Relaxed structures: amorphous SiO2/HfO2 with an oxide layer of 75% Sr and 25% P

Each slab has the added oxide between SiO2 below and HfO2 above. Learned potentials melted, quenched and relaxed it. DFT then relaxed only its middle, for up to 12 steps.

A slab (Hf24O107P2Si24Sr6), relaxed in r2SCAN:
163
Lattice="10.5 0 0 0 10.5 0 0 0 29" pbc="T T F"
O 7.79 6.24 5.034
O 10.41 6.859 5.024
O 4.939 6.402 5.086
O 6.233 4.165 5.259
O 9.533 4.225 5.364
O 2.525 7.428 5.409
O 0.733 9.463 5.395
O 2.498 0.951 5.574
Si 6.339 5.727 5.589
Si 9.263 5.832 5.617
O 10.414 1.648 5.68
O 7.831 2.153 5.656
Si 0.988 7.881 5.744
O 5.089 1.95 5.818
Si 1.001 0.464 6.022
Si 6.422 2.822 6.127
Si 9.294 2.764 6.09
Si 3.802 6.824 6.201
Si 3.625 1.691 6.486
O 2.949 3.075 6.972
O 3.467 5.588 7.234
O 6.349 5.993 7.196
O 9.305 6.053 7.241
O 4.55 7.909 7.166
O 0.857 7.606 7.347
O 0.977 0.293 7.628
O 1.061 4.887 7.583
O 3.947 0.714 7.719
O 9.174 3.035 7.713
O 6.599 3.22 7.713
O 7.126 8.416 7.671
Si 2.572 4.368 7.846
Si 5.906 7.375 7.901
Si 0.24 6.236 7.976
O 9.079 9.995 8.359
O 6.504 0.295 8.464
Si 7.905 3.385 8.691
Si 7.565 9.588 8.69
Si 0.119 10.276 8.904
Si 4.961 0.38 8.963
O 2.853 4.124 9.376
O 8.314 4.773 9.428
O 5.394 7.047 9.397
O 10.374 6.352 9.557
O 0.755 8.958 9.634
O 4.467 9.472 9.57
O 0.281 0.937 10.045
O 7.376 2.593 10.036
O 7.476 9.173 10.221
O 5.077 1.334 10.251
Si 4.545 8.069 10.35
Si 9.131 5.724 10.456
O 2.991 7.737 10.688
Si 3.198 3.579 10.853
O 2.536 2.09 10.995
Si 5.996 2.48 10.975
O 4.817 3.649 11.026
O 7.994 6.763 11.031
Si 1.597 8.566 10.978
Si 1.32 1.073 11.327
Si 7.175 8.115 11.385
O 5.553 8.037 11.632
O 1.918 10.043 11.643
O 9.819 5.04 11.753
O 2.446 4.568 11.869
O 0.77 7.692 12.067
O 6.568 2.332 12.457
O 0.501 1.44 12.635
O 7.78 8.748 12.707
Hf 1.177 5.716 12.764
Sr 9.066 2.734 12.933
Sr 0.187 9.828 13.828
O 8.473 0.47 13.966
O 2.535 6.577 13.954
Si 7.623 9.608 14.094
O 0.459 4.575 14.236
O 6.152 9.881 14.653
Sr 6.165 1.792 14.787
O 5.16 6.367 14.78
Sr 7.496 6.039 14.861
Si 3.614 6.028 15.046
O 8.414 8.461 14.984
O 8.045 3.528 15.419
O 3.208 4.471 15.363
Hf 1.353 4.022 15.935
O 1.326 2.088 16.062
O 10.342 9.919 16.241
Sr 5.242 8.48 16.39
O 3.268 6.789 16.49
O 10.236 6.691 16.678
O 4.793 1.819 16.761
P 8.642 3.407 16.852
Hf 9.18 8.403 16.852
O 10.002 4.124 16.953
O 7.251 6.991 17.02
O 8.867 1.921 17.228
Hf 0.423 0.963 17.378
O 7.742 4.098 17.879
O 1.775 4.692 18.012
O 8.074 9.439 18.144
P 4.787 1.462 18.212
O 1.726 10.287 18.236
O 5.095 5.009 18.396
Hf 3.398 6.144 18.36
O 4.89 10.437 18.363
Hf 0.131 6.182 18.56
Hf 6.972 5.988 18.73
O 4.525 7.725 18.652
O 10.304 8.243 18.731
O 6.013 2.081 19.004
O 3.638 2.204 19.021
O 0.387 2.079 19.134
O 1.876 7.099 19.3
O 8.81 6.498 19.354
Hf 1.543 3.495 19.813
Hf 1.459 9.116 19.76
Sr 8.398 1.94 19.869
Hf 5.071 3.675 19.918
Hf 8.513 8.617 19.892
Hf 5.203 9.087 19.941
O 6.681 7.588 19.96
O 0.133 4.752 20.219
O 3.298 4.652 20.313
O 6.752 4.608 20.393
O 10.198 9.974 20.448
O 6.942 10.099 20.447
O 3.324 9.722 20.457
O 1.574 3.447 22.032
O 5.072 3.446 22.032
O 8.573 3.446 22.033
O 1.571 8.697 22.033
O 5.073 8.697 22.035
O 8.573 8.697 22.035
O 1.574 0.722 22.228
O 5.076 0.721 22.227
O 8.573 0.721 22.232
O 1.576 5.972 22.225
O 5.073 5.971 22.228
O 8.574 5.97 22.231
Hf 3.324 4.857 22.517
Hf 6.822 4.858 22.516
Hf 10.325 4.858 22.516
Hf 3.324 10.109 22.517
Hf 6.823 10.107 22.521
Hf 10.324 10.107 22.519
Hf 1.575 2.194 23.615
Hf 5.074 2.192 23.615
Hf 8.574 2.193 23.616
Hf 1.575 7.442 23.615
Hf 5.073 7.442 23.617
Hf 8.575 7.442 23.617
O 3.325 1.046 24.041
O 6.823 1.045 24.046
O 10.324 1.045 24.042
O 3.324 3.486 23.988
O 6.82 3.485 23.987
O 10.324 3.484 23.986
O 3.324 6.295 24.044
O 6.822 6.296 24.041
O 10.327 6.293 24.041
O 3.32 8.736 23.987
O 6.823 8.735 23.992
O 10.324 8.732 23.99

A slab (Hf24O107P2Si24Sr6), relaxed in r2SCAN:
163
Lattice="10.5 0 0 0 10.5 0 0 0 29" pbc="T T F"
O 7.074 5.351 5.088
O 8.519 3.264 5.159
O 4.987 6.878 5.248
O 9.658 9.838 5.28
O 0.181 1.954 5.428
O 0.359 4.674 5.44
O 5.812 2.971 5.527
O 2.232 6.563 5.518
O 10.15 7.222 5.451
O 7.643 7.976 5.529
O 3.707 4.437 5.563
Si 6.57 6.749 5.739
Si 7.146 3.866 5.757
Si 9.993 3.36 5.851
Si 3.713 6.039 5.911
Si 0.732 6.16 6.02
Si 9.18 8.419 5.956
Si 0.029 0.477 6.079
O 3.584 1.677 6.171
Si 4.358 3.107 6.26
O 1.559 10.446 6.288
Si 2.772 0.63 7.13
O 6.54 6.491 7.327
O 7.267 3.893 7.381
O 9.779 0.637 7.524
O 9.819 3.483 7.462
O 3.912 6.239 7.515
O 0.684 6.24 7.65
O 9.44 8.628 7.575
O 3.672 9.899 7.732
O 4.418 3.445 7.831
Si 8.556 4.02 8.336
Si 5.299 6.483 8.339
O 2.139 1.494 8.358
Si 9.726 9.904 8.6
O 8.817 5.601 8.659
Si 10.271 6.235 9.008
O 5.221 7.979 8.981
Si 4.449 9.413 9.078
O 2.564 4.447 9.217
Si 4.136 4.054 9.312
O 5.228 5.309 9.479
O 0.522 10.276 9.509
O 5.542 0.036 9.556
O 8.473 9.919 9.586
Si 1.318 1.181 9.706
O 8.316 3.204 9.702
O 10.232 7.611 9.869
O 0.609 2.619 9.952
O 0.299 5.185 10.148
Si 1.382 4.021 10.22
O 3.319 9.31 10.215
O 4.167 3.174 10.697
O 2.251 0.993 10.992
Si 5.957 0.442 11.089
O 6.604 1.922 11.22
Si 8.138 2.561 11.187
Si 8.632 10.178 11.185
O 9.068 1.216 11.399
Si 10.094 7.678 11.543
Si 3.149 10.261 11.529
O 7.096 9.909 11.675
O 1.925 3.999 11.76
O 9.717 9.233 11.874
O 4.635 0.247 11.975
O 8.945 6.718 12.075
O 3.839 7.232 12.078
Si 3.364 3.271 12.179
Sr 6.201 6.928 12.232
O 1.045 7.277 12.196
O 8.425 3.509 12.427
O 2.44 9.455 12.707
Si 2.548 7.787 12.793
O 4.245 4.439 12.965
Sr 10.355 5.007 13.093
O 3.133 2.106 13.189
O 6.201 8.427 14.108
O 6.178 5.187 14.247
P 4.809 4.502 14.427
O 2.511 7.512 14.37
Sr 7.329 2.574 14.475
O 6.118 0.466 14.602
O 4.996 3.135 15.062
P 6.173 9.551 15.134
Sr 3.692 1.035 15.213
O 0.898 5.122 15.238
O 3.924 5.352 15.332
Hf 2.077 6.497 15.963
Sr 5.703 6.87 16.04
O 4.885 9.302 16.016
O 7.43 9.318 16.031
O 8.466 3.131 16.431
O 0.769 7.89 16.572
Sr 0.548 3.589 17.028
O 2.917 2.231 17.435
O 3.407 7.383 17.471
O 9.539 0.029 17.813
O 2.522 5.029 17.753
O 5.942 5.189 17.794
O 5.908 2.688 17.901
Hf 7.67 3.917 17.994
O 9.372 5.088 17.951
O 2.466 10.036 17.951
O 5.95 10.487 18.025
Hf 4.153 3.694 18.114
Hf 0.553 9.048 18.091
Hf 7.754 9.413 18.051
O 6.303 7.928 18.27
Hf 4.339 9.057 18.262
O 9.123 8.037 18.58
O 0.709 2.262 19.108
Hf 2.462 1.171 19.273
Hf 2.588 6.354 19.346
Hf 5.965 1.351 19.444
O 7.972 2.451 19.376
Hf 9.727 6.278 19.445
O 0.997 7.586 19.359
Hf 9.606 1.202 19.505
Hf 5.869 6.374 19.48
O 4.115 2.422 19.683
O 4.271 5.052 19.825
O 4.226 7.658 19.791
O 7.711 5.416 19.876
O 0.728 10.342 19.918
O 4.243 10.408 19.875
O 7.759 10.393 19.885
O 0.854 5.164 19.953
O 2.514 1.054 21.556
O 6.019 1.051 21.556
O 9.517 1.054 21.559
O 2.514 6.305 21.558
O 6.019 6.302 21.553
O 9.52 6.303 21.553
O 6.018 3.774 21.746
O 6.018 9.023 21.749
O 2.518 3.776 21.753
O 9.518 3.774 21.755
O 2.517 9.027 21.755
O 9.517 9.025 21.75
Hf 0.768 4.891 22.042
Hf 4.268 4.89 22.037
Hf 7.768 4.889 22.036
Hf 0.766 10.141 22.042
Hf 4.268 10.139 22.038
Hf 7.768 10.141 22.04
Hf 2.517 2.303 23.142
Hf 6.017 2.304 23.139
Hf 9.517 2.303 23.146
Hf 2.516 7.553 23.143
Hf 6.018 7.552 23.139
Hf 9.517 7.552 23.139
O 0.767 1.008 23.517
O 4.267 1.007 23.511
O 7.768 1.008 23.515
O 0.765 6.258 23.516
O 4.269 6.256 23.512
O 7.769 6.258 23.509
O 4.268 3.449 23.564
O 0.768 3.451 23.569
O 7.764 3.451 23.566
O 0.764 8.701 23.567
O 4.268 8.698 23.566
O 7.766 8.7 23.567

A slab (Hf24O107P2Si24Sr6), relaxed in r2SCAN:
163
Lattice="10.5 0 0 0 10.5 0 0 0 29" pbc="T T F"
O 1.726 0.815 5.141
O 8.563 4.352 5.194
O 4.494 1.259 5.339
O 8.873 7.211 5.274
O 9.904 9.843 5.262
O 7.326 1.817 5.464
O 9.898 2.016 5.499
O 2.766 3.223 5.522
O 5.592 3.574 5.746
Si 0.227 0.651 5.803
Si 2.967 1.622 5.833
Si 8.208 5.837 5.85
O 6.58 5.995 5.803
Si 8.563 2.838 5.88
Si 5.797 2.002 6.007
O 1.761 5.754 6.026
Si 9.53 8.482 6.089
Si 2.728 4.519 6.475
Si 5.654 4.928 6.611
O 0.451 7.987 6.643
O 4.114 5.325 6.737
Si 1.43 6.865 7.177
O 8.553 8.902 7.302
O 0.432 0.506 7.418
O 2.876 1.287 7.427
O 8.64 5.703 7.421
O 8.455 3.114 7.494
O 5.712 1.647 7.578
O 2.737 7.598 7.808
O 2.188 3.916 7.89
O 6.353 4.644 8.057
Si 7.969 4.474 8.268
Si 1.719 0.686 8.402
O 0.811 6.047 8.429
O 6.681 10.021 8.72
Si 8.082 9.222 8.8
Si 5.915 0.91 9.01
O 2.079 9.75 9.028
Si 1.481 4.726 9.061
Si 2.811 8.359 9.245
O 9.082 10.244 9.592
O 1.505 1.584 9.739
O 7.895 7.863 9.662
O 4.492 0.729 9.776
O 0.296 3.968 9.775
O 8.257 4.34 9.835
O 4.341 8.384 9.773
O 2.76 5.151 9.963
O 6.766 1.822 10.073
O 2.019 7.59 10.495
Si 9.487 3.566 10.644
O 9.423 1.989 10.722
Sr 5.854 4.77 10.833
O 4.218 3.113 11.012
Si 2.665 6.229 11.142
Si 9.22 0.211 11.164
Si 4.22 1.562 11.184
Si 7.78 7.894 11.327
Si 1.386 1.421 11.363
Si 4.701 8.201 11.374
O 4.203 6.577 11.615
O 6.255 8.498 11.599
Si 6.846 1.799 11.744
O 0.296 0.254 11.771
O 8.927 9.005 11.78
O 2.863 0.918 11.894
O 7.771 6.446 11.952
O 1.297 2.843 12.144
O 9.752 4.351 12.068
O 7.977 0.694 12.19
O 5.425 1.081 12.225
O 1.616 5.618 12.2
O 7.053 3.269 12.284
O 3.775 9.019 12.34
Si 0.779 4.275 12.659
Sr 0.585 8.389 13.138
Sr 7.946 5.026 13.972
Hf 3.675 10.2 14.001
O 0.755 4.382 14.243
O 1.907 9.892 14.514
Sr 8.15 0.016 14.691
O 1.462 6.788 14.849
O 9.444 8.618 14.82
O 8.839 2.386 14.969
O 4.374 1.243 15.115
O 4.525 8.806 15.122
P 0.704 5.572 15.353
O 9.693 5.883 15.389
O 6.996 6.946 15.463
P 8.195 2.63 16.312
O 7.516 4.019 16.324
Hf 5.658 7.903 16.431
O 7.104 1.511 16.509
O 1.317 4.916 16.542
Hf 8.899 7.738 16.484
Sr 1.629 8.675 16.721
Hf 4.982 1.412 16.927
O 7.192 9.02 17.06
O 9.82 9.625 17.341
O 9.226 2.571 17.476
O 10.457 7.087 17.591
O 5.111 6.357 17.664
O 4.931 10.026 17.735
O 5.474 3.234 17.752
O 3.337 1.895 18.044
Hf 6.671 4.946 18.018
O 8.017 6.405 18.01
Sr 1.202 3.243 18.121
O 3.133 7.998 18.708
O 1.781 10.188 18.79
Hf 6.899 9.618 19.056
O 2.964 4.613 19.171
Hf 10.18 9.927 19.216
O 7.987 0.773 19.347
Hf 9.619 6.55 19.307
Hf 4.303 3.069 19.386
O 7.784 4.122 19.357
Hf 3.933 6.338 19.369
O 8.41 8.523 19.45
Hf 3.62 9.883 19.352
Hf 8.838 2.524 19.557
O 0.076 1.432 19.819
O 10.459 4.742 19.785
O 5.418 4.859 19.836
O 5.136 1.143 19.863
O 0.333 8.142 19.945
O 5.424 8.421 19.874
O 4.136 2.988 21.499
O 9.387 2.988 21.493
O 4.134 6.491 21.499
O 9.385 6.489 21.494
O 4.133 9.989 21.5
O 9.384 9.988 21.494
O 1.415 2.989 21.693
O 6.664 2.99 21.696
O 1.413 6.489 21.693
O 6.662 6.492 21.697
O 1.412 9.989 21.694
O 6.661 9.99 21.697
Hf 0.301 1.239 21.977
Hf 5.55 1.24 21.985
Hf 0.302 4.737 21.978
Hf 5.552 4.74 21.983
Hf 0.3 8.239 21.978
Hf 5.548 8.24 21.986
Hf 2.887 2.988 23.083
Hf 8.139 2.989 23.081
Hf 2.885 6.488 23.084
Hf 8.138 6.489 23.081
Hf 2.884 9.989 23.084
Hf 8.137 9.989 23.081
O 9.432 1.24 23.449
O 9.433 4.737 23.449
O 1.74 1.24 23.506
O 4.181 1.238 23.456
O 6.992 1.24 23.509
O 1.741 4.739 23.507
O 4.182 4.738 23.453
O 6.993 4.742 23.509
O 1.74 8.239 23.505
O 4.18 8.239 23.459
O 6.993 8.241 23.51
O 9.432 8.239 23.452

A slab (Hf24O107P2Si24Sr6), relaxed in r2SCAN:
163
Lattice="10.5 0 0 0 10.5 0 0 0 29" pbc="T T F"
O 9.453 1.031 5.093
O 2.692 1.472 5.106
O 0.976 9.902 5.085
O 3.265 4.152 5.328
O 9.105 8.671 5.292
O 3.424 9.337 5.279
O 4.354 6.725 5.351
O 8.498 3.562 5.475
Si 9.963 10.041 5.605
O 0.69 3.065 5.724
Si 2.359 10.477 5.7
O 5.934 4.643 5.763
O 8.193 6.123 5.819
Si 9.647 2.476 5.888
Si 2.338 2.895 5.856
Si 4.397 5.188 5.966
Si 4.208 8.184 6.098
Si 7.524 4.675 6.203
Si 8.807 7.499 6.425
O 5.645 8.907 6.377
O 9.979 10.101 7.227
O 2.252 0.192 7.333
O 10.143 7.243 7.288
O 2.799 2.696 7.412
O 9.347 2.107 7.451
O 3.961 5.355 7.535
O 3.351 7.867 7.452
O 7.769 8.031 7.532
O 7.481 0.161 7.579
Si 6.704 9.219 7.562
O 7.533 4.379 7.79
Si 9.003 0.622 8.008
Si 2.952 1.328 8.277
Si 3.072 6.487 8.287
O 1.5 6.109 8.42
O 4.458 0.77 8.541
Si 0.473 7.36 8.638
O 1.493 8.593 9.009
O 5.885 9.189 8.982
Si 7.595 4.469 9.405
O 9.142 0.521 9.593
O 2.18 1.55 9.664
O 3.486 6.942 9.802
Si 4.971 10.294 9.78
O 9.044 3.948 9.884
O 7.353 5.985 9.985
O 10.06 7.426 9.991
O 6.464 3.49 10.073
Si 2.639 8.296 10.144
O 3.805 3.65 10.212
O 1.151 3.861 10.31
O 3.573 9.551 10.386
Si 2.405 2.894 10.54
Si 10.185 3.615 10.967
Si 5.208 3.799 11.043
O 5.508 0.486 11.073
Si 9.409 0.589 11.2
Si 0.104 8.196 11.339
O 10.133 2.058 11.445
O 0.034 9.832 11.443
O 5.422 5.345 11.531
Si 6.743 6.356 11.47
O 1.748 8.011 11.498
O 6.21 7.742 12.017
O 2.498 2.32 12.056
O 8.279 0.332 12.226
O 10.142 4.684 12.184
O 5.008 2.995 12.444
O 9.889 7.409 12.535
O 7.803 5.757 12.593
Sr 2.326 10.411 12.875
Si 9.382 5.901 12.96
Sr 6.343 10.058 13.057
Si 3.529 3.008 13.18
O 3.012 4.49 13.439
Sr 4.356 6.523 13.414
O 3.285 8.54 13.999
O 3.443 1.848 14.297
O 9.693 5.751 14.506
Sr 1.394 5.026 15.171
O 5.594 5.426 15.499
O 2.094 0.014 15.768
O 7.611 2.723 15.868
Sr 7.938 5.088 15.936
Hf 3.134 8.796 15.931
O 4.888 9.902 15.89
O 8.411 0.278 16.01
O 3.666 3.872 16.021
O 3.399 6.388 15.991
Hf 2.807 1.902 16.28
O 1.128 2.965 16.269
P 4.348 5.211 16.346
P 8.124 1.581 16.686
O 1.236 7.966 16.96
Sr 0.113 10.223 17.213
O 9.342 1.944 17.622
O 4.369 1.681 17.736
O 9.901 5.038 17.833
O 3.893 8.653 17.834
Hf 5.46 10.07 17.781
O 7.018 1.363 17.889
O 4.657 5.061 17.868
O 6.914 8.787 17.993
O 1.755 1.519 18.146
O 7.2 4.617 18.148
O 1.895 4.983 18.16
Hf 0.677 6.648 18.302
Hf 0.566 3.302 18.353
Hf 5.783 3.208 18.486
O 9.449 7.116 19.17
O 9.379 10.167 19.28
Hf 8.438 5.162 19.549
Hf 8.019 8.586 19.619
O 4.459 10.327 19.621
Hf 3.083 1.415 19.663
Hf 8.413 1.391 19.706
Hf 3.306 5.136 19.682
O 4.309 3.33 19.793
O 9.528 3.266 19.757
Hf 3.352 8.573 19.772
O 4.265 6.802 19.957
O 1.735 6.908 19.985
O 6.931 2.98 20.089
O 1.764 3.218 20.088
O 1.959 10.19 20.124
O 7.197 6.708 20.174
O 7.049 10.363 20.197
O 2.963 1.506 21.773
O 8.214 1.505 21.774
O 2.963 4.999 21.77
O 8.212 5.001 21.775
O 2.961 8.504 21.768
O 8.211 8.503 21.773
O 0.435 1.508 21.969
O 5.685 1.5 21.962
O 0.433 5.003 21.966
O 5.684 4.997 21.967
O 0.433 8.504 21.968
O 5.683 8.499 21.965
Hf 6.803 3.249 22.255
Hf 1.553 3.256 22.257
Hf 6.799 6.749 22.256
Hf 1.548 6.753 22.252
Hf 1.549 10.255 22.255
Hf 6.8 10.251 22.255
Hf 4.217 1.499 23.356
Hf 9.466 1.504 23.36
Hf 4.214 4.997 23.356
Hf 9.465 5.002 23.359
Hf 4.212 8.498 23.353
Hf 9.462 8.502 23.358
O 2.922 3.253 23.732
O 8.171 3.253 23.732
O 2.918 6.754 23.724
O 8.167 6.756 23.731
O 2.919 10.25 23.727
O 8.169 10.253 23.73
O 5.364 3.246 23.781
O 0.114 3.256 23.785
O 5.359 6.747 23.78
O 0.11 6.752 23.781
O 5.361 10.249 23.777
O 0.11 10.255 23.78

A slab (Hf24O107P2Si24Sr6), relaxed in r2SCAN:
163
Lattice="10.5 0 0 0 10.5 0 0 0 30" pbc="T T F"
O 9.097 1.572 5.475
O 8.231 4.339 5.564
O 7.171 6.848 5.565
O 8.261 9.441 5.621
O 0.413 10.182 5.864
Si 9.341 0.075 6.126
O 5.529 4.785 6.235
Si 7.1 5.345 6.245
O 3.192 10.084 6.216
Si 8.939 3.014 6.267
Si 7.196 8.347 6.253
O 5.653 8.899 6.271
O 5.599 0.946 6.449
O 2.897 3.779 6.688
O 10.487 3.394 6.778
Si 4.717 10.113 6.836
Si 1.708 10.411 6.848
O 1.726 1.472 7.287
O 7.702 2.66 7.29
Si 4.393 4.19 7.294
Si 1.526 3.075 7.352
Si 6.295 1.896 7.588
O 9.164 0.213 7.744
O 7.541 5.536 7.805
O 7.702 8.119 7.782
O 5.116 2.912 7.99
O 1.435 9.415 8.104
O 4.487 10.1 8.445
O 4.138 5.215 8.527
Si 7.386 6.855 8.749
O 6.744 0.899 8.779
O 1.603 3.578 8.885
Si 8.28 0.438 9.064
O 5.848 6.997 9.248
Si 1.367 9.131 9.688
Si 4.992 5.737 9.811
O 0.529 7.767 9.942
O 8.875 1.617 9.988
O 8.131 9.622 10.003
Si 4.194 9.953 10.043
O 8.268 6.734 10.076
O 2.903 8.976 10.198
O 0.619 10.398 10.387
Si 1.39 3.88 10.459
O 5.899 4.584 10.54
O 0.306 5.108 10.551
O 5.55 9.362 10.71
O 4.082 6.5 10.889
O 3.806 0.747 10.97
O 1.006 2.469 11.124
Si 0.406 6.643 11.116
Si 7.044 9.634 11.203
O 2.663 4.407 11.34
Si 0.675 0.966 11.613
Si 8.431 1.72 11.551
Si 8.137 6.911 11.687
O 7.938 3.226 11.765
O 7.227 0.607 11.933
Si 6.647 4.243 11.993
Si 3.049 5.883 11.974
O 1.727 6.795 12
O 9.672 6.942 12.129
O 7.397 8.325 12.127
O 9.726 1.158 12.354
O 7.25 5.757 12.384
Si 3.418 0.564 12.596
O 1.755 0.359 12.657
O 5.788 3.601 13.131
O 4.308 9.902 13.258
O 3.744 5.951 13.388
O 3.572 1.841 13.544
Sr 5.275 7.725 13.675
Sr 5.929 1.268 14.343
Sr 3.868 3.943 14.542
O 0.701 6.336 14.753
O 9.564 4.046 14.995
O 9.902 1.548 15.411
O 7.552 9.841 15.43
Sr 1.933 1.213 15.459
O 7.599 2.544 15.479
O 1.626 3.869 15.536
Si 0.421 4.902 15.488
O 0.412 9.524 15.534
P 9.038 2.796 15.782
O 6.054 7.131 15.867
Hf 0.664 7.689 16.244
O 4.411 2.245 16.286
Hf 9.227 10.304 16.425
O 2.687 7.98 16.541
O 4.707 9.35 16.774
O 10.393 5.641 16.884
Hf 6.612 8.693 16.854
O 9.445 8.369 17.196
O 9.291 2.98 17.282
P 3.36 9.048 17.443
O 2.576 10.332 17.596
Sr 5.043 5.895 17.926
Hf 4.961 2.243 18.12
O 7.841 10.143 18.09
O 10.327 0.406 18.293
O 6.17 3.786 18.451
O 0.962 7.383 18.523
O 6.473 7.588 18.503
O 0.975 3.887 18.681
O 5.42 0.487 18.797
Hf 10.246 5.569 18.87
O 3.518 8.402 18.874
Hf 10.08 2.294 19.094
Hf 9.949 8.989 19.183
O 3.43 2.595 19.316
O 9.064 7.047 19.543
O 9.017 4.228 19.62
O 3.299 5.617 19.711
Hf 7.053 0.273 20.011
O 8.374 1.86 19.972
Hf 2.198 7.269 20.136
Sr 3.118 0.276 20.151
Hf 7.177 3.717 20.206
Hf 2.243 3.902 20.19
Hf 7.269 7.521 20.288
O 8.524 9.3 20.477
O 0.912 2.225 20.647
O 6.411 5.63 20.635
O 0.9 5.691 20.645
O 1.01 9.003 20.566
O 6.011 2.115 20.732
O 5.988 9.114 20.752
O 2.084 0.372 22.333
O 7.336 0.38 22.339
O 2.086 3.876 22.334
O 7.336 3.87 22.339
O 2.085 7.374 22.338
O 7.335 7.374 22.338
O 4.808 0.375 22.529
O 10.057 0.374 22.528
O 4.808 3.873 22.532
O 10.058 3.875 22.53
O 4.809 7.374 22.533
O 10.057 7.375 22.532
Hf 0.672 2.125 22.814
Hf 5.925 2.124 22.825
Hf 0.673 5.625 22.82
Hf 5.922 5.623 22.822
Hf 0.673 9.125 22.818
Hf 5.923 9.126 22.82
Hf 3.336 0.373 23.918
Hf 8.588 0.374 23.923
Hf 3.336 3.872 23.921
Hf 8.588 3.873 23.923
Hf 3.337 7.373 23.922
Hf 8.587 7.374 23.922
O 2.042 2.125 24.288
O 4.483 2.122 24.347
O 7.293 2.127 24.302
O 9.736 2.123 24.343
O 2.042 5.625 24.295
O 4.484 5.623 24.346
O 7.293 5.625 24.295
O 9.735 5.624 24.346
O 2.042 9.128 24.293
O 4.483 9.124 24.344
O 7.293 9.128 24.293
O 9.735 9.124 24.346

A slab (Hf24O107P2Si24Sr6), relaxed in r2SCAN:
163
Lattice="10.5 0 0 0 10.5 0 0 0 29" pbc="T T F"
O 8.393 4.509 5.014
O 8.244 7.063 5.003
O 7.973 9.884 5.088
O 0.347 5.81 5.225
O 7.394 2.097 5.356
O 5.726 4.216 5.488
O 3.001 4.612 5.517
Si 9.213 5.822 5.54
O 9.852 1.128 5.692
Si 7.237 3.66 5.792
Si 8.273 8.459 5.845
Si 8.248 0.815 5.864
O 0.649 3.451 5.935
Si 1.443 4.853 6.028
O 4.195 2.248 6.125
Si 4.308 3.884 6.212
O 9.821 8.393 6.282
Si 0.405 1.994 6.572
O 1.873 1.411 6.823
O 1.326 9.439 7.092
Si 3.43 1.327 7.212
O 9.158 5.789 7.167
O 7.431 8.527 7.26
O 3.8 10.243 7.317
O 7.784 0.582 7.418
O 7.485 3.846 7.405
O 1.698 5.361 7.559
Si 0.031 8.687 7.684
O 4.382 4.26 7.816
O 3.086 7.684 7.879
Si 2.68 9.255 7.939
O 10.147 2.132 7.967
Si 8.338 4.94 8.263
Si 7.905 9.722 8.299
Si 1.965 6.646 8.498
O 0.535 7.417 8.555
O 9.495 9.501 8.629
O 3.798 1.893 8.684
Si 4.387 3.301 9.143
O 7.336 5.891 9.081
O 9.517 4.384 9.212
Si 9.749 2.791 9.387
O 2.407 9.556 9.516
O 5.832 2.99 9.747
O 7.092 9.598 9.681
O 8.276 2.325 9.875
O 2.476 6.285 9.984
O 3.542 3.991 10.344
O 0.319 2.524 10.542
O 5.143 6.08 10.495
Si 6.748 5.92 10.574
Si 7.069 2.932 10.755
Si 3.649 5.544 10.785
Si 1.71 9.407 11.006
O 0.436 8.508 11.122
Si 6.788 8.925 11.117
O 7.198 4.51 11.288
O 7.286 7.335 11.255
O 5.219 9.053 11.374
O 1.49 0.44 11.486
O 9.355 0.711 11.824
Si 0.303 1.463 11.805
O 6.919 1.897 11.994
O 2.805 8.818 12.1
O 3.387 5.686 12.378
O 7.507 9.685 12.35
Si 7.969 0.764 12.664
Si 4.262 9.066 12.674
Sr 9.606 7.802 12.789
O 0.436 2.191 13.191
O 9.903 5.285 13.425
Sr 1.674 4.056 13.503
O 3.564 2.299 13.597
O 4.679 7.751 13.617
O 4.478 10.398 13.584
Si 3.82 6.356 13.828
O 8.007 1.135 14.192
P 3.604 1.028 14.413
O 7.564 5.049 14.414
P 9.066 5.003 14.658
O 4.588 5.228 14.725
O 2.511 6.639 14.696
O 2.314 0.325 14.756
Sr 6.288 2.849 14.804
O 9.742 9.016 14.848
Sr 10.314 1.001 15.208
O 9.45 3.777 15.502
O 4.509 1.307 15.645
O 9.393 6.186 15.701
O 1.519 4.164 15.898
Sr 6.566 6.641 16.056
Sr 3.036 8.767 16.275
Hf 3.153 5.262 16.415
Hf 9.749 8.099 16.526
O 4.443 6.74 17.117
Hf 0.038 4.801 17.194
O 5.962 3.086 17.274
O 1.621 6.264 17.286
O 7.991 8.226 17.346
O 0.836 8.941 17.38
O 2.942 0.228 17.492
O 10.395 1.263 17.663
O 3.532 3.929 17.832
Hf 4.429 1.538 17.901
O 5.674 10.481 18.002
O 8.627 4.096 18.289
O 9.914 6.617 18.303
O 6.691 6.068 18.389
Hf 1.359 0.331 18.663
O 0.757 3.806 18.725
Hf 6.607 3.719 18.95
O 3.172 8.017 18.88
Hf 1.363 7.389 19.01
O 7.792 1.661 19.139
Hf 9.592 2.488 19.143
Hf 4.854 6.993 19.176
O 2.787 1.87 19.265
Hf 8.191 7.155 19.277
Hf 6.927 10.356 19.483
O 5.394 2.096 19.712
Hf 2.762 3.81 19.667
O 4.848 5.074 19.845
O 8.465 9.065 19.815
O 0.841 9.161 19.844
O 0.477 1.448 20.138
O 5.853 8.51 20.088
O 1.744 5.724 20.162
O 7.272 6.15 20.917
O 9.628 7.026 20.991
O 9.09 3.111 21.224
O 3.877 3.515 21.461
Hf 10.302 9.045 21.535
O 3.894 0.135 21.621
O 6.508 0.133 21.57
O 9.215 0.238 21.599
O 6.405 3.58 21.58
O 3.944 6.985 21.585
O 1.123 3.608 21.804
Hf 0.453 5.604 21.787
Hf 5.384 1.861 21.957
Hf 5.49 5.395 21.987
Hf 0.052 1.806 22.064
O 1.194 10.449 22.129
O 1.216 7.552 22.334
Hf 5.291 9.074 22.3
Hf 8.066 6.816 22.659
O 6.09 7.343 22.789
Hf 7.977 3.508 22.982
O 9.369 5.241 22.994
Hf 7.844 0.195 23.135
Hf 2.67 3.611 23.107
O 8.805 8.716 23.097
Hf 2.91 6.957 23.244
Hf 2.77 0.331 23.268
O 4.017 1.932 23.497
O 6.738 1.947 23.465
O 4.096 5.223 23.506
O 6.939 5.182 23.484
O 1.641 5.366 23.548
O 9.213 1.865 23.617
O 1.54 1.94 23.669
O 3.471 8.912 23.692
O 6.228 9.752 23.875
